Relaxed structures from a DFT study of cleavage through a sheet of interstitial F in the (111) plane of Al (Fm-3m); 3.63 F per nm² or 1 per 4 primitive cells of the plane, neutral cell, cut between atomic planes 2.30 Å apart

They can include metastable forms, forms that only their symmetry keeps from distorting, and reference structures, such as a clean host or a free molecule. Many lattices were held, and may come from another functional. Learned potentials proposed many of the starting structures, and made any amorphous part.

A slab (28 Al and 1 F atoms), relaxed in r2SCAN with the first 4 atoms held:
29
Lattice="5.6401 0 0 2.82 4.8844 0 0 0 26.3" pbc="T T F"
Al 1.41 0.814 13.158
Al 4.23 0.814 13.158
Al 2.82 3.256 13.158
Al 5.64 3.256 13.158
Al 1.403 0.816 6.199
Al 4.222 0.813 6.199
Al 2.813 3.256 6.196
Al 5.635 3.256 6.199
Al 2.816 1.629 8.528
Al 5.635 1.628 8.53
Al 4.224 4.07 8.532
Al 7.046 4.071 8.528
Al 4.224 2.441 10.84
Al 7.045 2.441 10.833
Al 5.635 4.883 10.837
Al 8.454 4.883 10.84
Al 2.831 1.62 15.487
Al 5.633 1.622 15.463
Al 4.243 4.075 15.477
Al 7.051 4.08 15.487
Al 1.415 2.439 17.732
Al 0.045 0.013 17.769
Al 4.269 2.467 17.77
Al 2.838 0.004 17.864
Al 4.344 0.871 20.038
Al 2.693 3.174 19.992
Al 1.426 0.804 20.209
Al 5.65 3.258 20.207
F 4.863 4.418 21.485

A slab (28 Al and 1 F atoms), relaxed in r2SCAN with the first 4 atoms held:
29
Lattice="5.6401 0 0 2.82 4.8844 0 0 0 26.3" pbc="T T F"
Al 1.41 0.814 13.158
Al 4.23 0.814 13.158
Al 2.82 3.257 13.158
Al 5.64 3.257 13.158
Al 1.411 0.815 6.201
Al 4.231 0.816 6.195
Al 2.822 3.257 6.195
Al 5.641 3.257 6.195
Al 2.822 1.63 8.53
Al 5.64 1.63 8.53
Al 4.231 4.07 8.53
Al 7.051 4.071 8.524
Al 2.821 0 10.836
Al 5.639 0 10.836
Al 4.231 2.443 10.84
Al 7.051 2.444 10.836
Al 2.817 1.627 15.475
Al 5.641 1.627 15.475
Al 4.229 4.072 15.475
Al 7.049 4.07 15.511
Al 0.018 0.011 17.796
Al 2.798 0.011 17.796
Al 1.408 2.418 17.796
Al 4.228 2.442 17.752
Al 4.227 0.822 20.062
Al 2.825 3.25 20.062
Al 5.63 3.251 20.062
Al 1.407 0.813 20.58
F 1.401 0.809 22.259

A periodic cell of the crystal with a sheet of the guest (Al28F), relaxed in r2SCAN with its height free:
{"group": "R3m", "cell": {"a": 5.64, "c": 49.297}, "sites": [["Al", "3a", 0, 0, 0.0881], ["Al", "3a", 0, 0, 0.2354], ["Al", "3a", 0, 0, 0.3775], ["Al", "3a", 0, 0, 0.5274], ["Al", "3a", 0, 0, 0.6628], ["Al", "3a", 0, 0, 0.8052], ["Al", "3a", 0, 0, 0.9506], ["Al", "9b", 0.0011, 0.5005, 0.9497], ["Al", "9b", 0.0026, 0.5013, 0.3765], ["Al", "9b", 0.0275, 0.5138, 0.8023], ["Al", "9b", 0.1671, 0.3342, 0.854], ["Al", "9b", 0.1672, 0.3344, 0.9968], ["Al", "9b", 0.1675, 0.3351, 0.4241], ["Al", "9b", 0.1699, 0.3399, 0.5703], ["F", "3a", 0, 0, 0.4865]]}
